Relaxed structures from a DFT study of octafluorocyclobutane adsorbed on a free monolayer of WSe2

They can include metastable forms and reference structures, such as a clean host or a free molecule. Learned potentials proposed many of the starting structures, and made any amorphous part.

A slab (C4F8Se32W16), relaxed in r2SCAN+rVV10 with the first atom held:
60
Lattice="13.1999 0 0 -6.5999 11.4314 0 0 0 24" pbc="T T F"
Se 1.65 0.953 5
Se 4.95 0.952 5
Se 8.25 0.952 5.001
Se 11.55 0.953 5.002
Se 0 3.811 5.003
Se 3.299 3.812 5.002
Se 6.599 3.812 5
Se 9.901 3.811 5.001
Se -1.649 6.668 5.003
Se 1.65 6.669 5.005
Se 4.949 6.67 5.003
Se 8.25 6.67 5
Se -3.299 9.526 5.001
Se 0.001 9.526 5.003
Se 3.3 9.527 5.003
Se 6.599 9.527 5.001
W 0.001 1.906 6.666
W 3.301 1.905 6.664
W 6.599 1.906 6.664
W 9.899 1.906 6.665
W -1.65 4.763 6.668
W 1.65 4.763 6.668
W 4.95 4.764 6.666
W 8.249 4.764 6.664
W -3.3 7.621 6.666
W 0 7.621 6.669
W 3.3 7.622 6.669
W 6.6 7.621 6.665
W -4.949 10.479 6.664
W -1.649 10.479 6.666
W 1.651 10.48 6.667
W 4.951 10.479 6.667
Se 1.653 0.951 8.328
Se 4.95 0.954 8.329
Se 8.248 0.955 8.329
Se 11.55 0.954 8.328
Se 0 3.809 8.334
Se 3.3 3.81 8.331
Se 6.6 3.811 8.329
Se 9.897 3.812 8.329
Se -1.651 6.668 8.332
Se 1.65 6.669 8.333
Se 4.951 6.669 8.332
Se 8.25 6.668 8.33
Se -3.3 9.527 8.33
Se 0 9.528 8.332
Se 3.301 9.529 8.334
Se 6.603 9.526 8.329
F 9.733 0.579 11.313
F 0.185 1.45 11.293
F 11.126 2.846 11.309
F 5.395 10.612 11.312
C 10.482 0.758 12.406
C -0.552 1.274 12.394
C 11.308 2.099 12.402
C 5.222 11.364 12.403
F 9.743 0.583 13.503
F 0.199 1.452 13.483
F 11.137 2.839 13.499
F 5.404 10.628 13.501

A slab (C4F8Se32W16), relaxed in r2SCAN+rVV10 with the first atom held:
60
Lattice="13.1999 0 0 -6.5999 11.4314 0 0 0 24" pbc="T T F"
Se 1.65 0.953 5
Se 4.951 0.953 5.002
Se 8.25 0.953 5.004
Se 11.548 0.953 5.002
Se 0 3.811 5.002
Se 3.3 3.812 5.001
Se 6.599 3.811 5.003
Se 9.898 3.811 5.001
Se -1.651 6.671 5
Se 1.65 6.67 5.002
Se 4.949 6.669 5.003
Se 8.248 6.669 5.002
Se -3.3 9.528 5
Se 0 9.527 5.003
Se 3.299 9.527 5.003
Se 6.598 9.527 5.002
W 0 1.903 6.665
W 3.3 1.906 6.665
W 6.6 1.906 6.668
W 9.9 1.907 6.667
W -1.653 4.766 6.664
W 1.652 4.765 6.665
W 4.949 4.764 6.667
W 8.249 4.764 6.666
W -3.301 7.623 6.664
W -0.001 7.622 6.667
W 3.299 7.622 6.668
W 6.599 7.622 6.667
W -4.95 10.479 6.665
W -1.651 10.48 6.666
W 1.65 10.48 6.668
W 4.949 10.48 6.667
Se 1.651 0.952 8.329
Se 4.949 0.954 8.331
Se 8.25 0.954 8.332
Se 11.55 0.954 8.332
Se -0.002 3.811 8.32
Se 3.3 3.81 8.331
Se 6.599 3.812 8.332
Se 9.9 3.813 8.332
Se -1.653 6.671 8.329
Se 1.649 6.669 8.332
Se 4.949 6.669 8.332
Se 8.25 6.67 8.331
Se -3.301 9.527 8.33
Se -0.001 9.527 8.332
Se 3.3 9.527 8.332
Se 6.6 9.528 8.331
F 0.318 2.153 11.202
F -0.306 5.497 11.218
F 1.633 4.485 11.384
F -1.599 3.169 11.523
C 0.376 4.536 11.842
C -0.308 3.119 11.875
C -0.111 3.075 13.434
C 0.313 4.587 13.412
F 0.901 2.273 13.788
F -0.664 5.391 13.849
F 1.459 4.877 14.026
F -1.198 2.788 14.147

A slab (C4F8Se32W16), relaxed in r2SCAN+rVV10 with the first atom held:
60
Lattice="13.1999 0 0 -6.5999 11.4314 0 0 0 24" pbc="T T F"
Se 1.65 0.953 5
Se 4.948 0.953 4.998
Se 8.249 0.954 4.999
Se 11.55 0.953 4.999
Se -0.001 3.813 5.001
Se 3.299 3.814 5
Se 6.599 3.813 5
Se 9.899 3.813 5.001
Se -1.651 6.67 5.003
Se 1.649 6.671 5.003
Se 4.949 6.671 5.003
Se 8.249 6.669 5.003
Se -3.302 9.526 5.001
Se 0 9.527 5.001
Se 3.299 9.527 5.001
Se 6.599 9.526 5.002
W 0.001 1.907 6.663
W 3.298 1.907 6.662
W 6.597 1.907 6.662
W 9.9 1.907 6.663
W -1.651 4.764 6.666
W 1.649 4.765 6.666
W 4.949 4.765 6.665
W 8.249 4.763 6.667
W -3.301 7.622 6.667
W -0.001 7.623 6.667
W 3.299 7.624 6.667
W 6.599 7.622 6.667
W -4.951 10.48 6.665
W -1.651 10.479 6.663
W 1.649 10.481 6.665
W 4.949 10.48 6.664
Se 1.65 0.955 8.328
Se 4.946 0.954 8.324
Se 8.248 0.957 8.323
Se 11.552 0.954 8.326
Se -0.001 3.811 8.329
Se 3.299 3.811 8.329
Se 6.597 3.81 8.33
Se 9.9 3.81 8.331
Se -1.651 6.669 8.331
Se 1.649 6.67 8.331
Se 4.949 6.669 8.331
Se 8.249 6.668 8.332
Se -3.3 9.528 8.33
Se -0.001 9.53 8.331
Se 3.299 9.53 8.332
Se 6.599 9.528 8.33
F 9.979 1.344 11.22
F 6.425 1.427 11.19
F 8.244 3.353 11.411
F 1.552 10.839 11.427
C 8.165 0.276 12.44
C 7.081 1.413 12.356
C 9.302 1.361 12.374
C 8.217 2.497 12.434
F 10.15 1.343 13.403
F 6.214 1.435 13.368
F 8.222 3.163 13.593
F 1.54 11.054 13.606
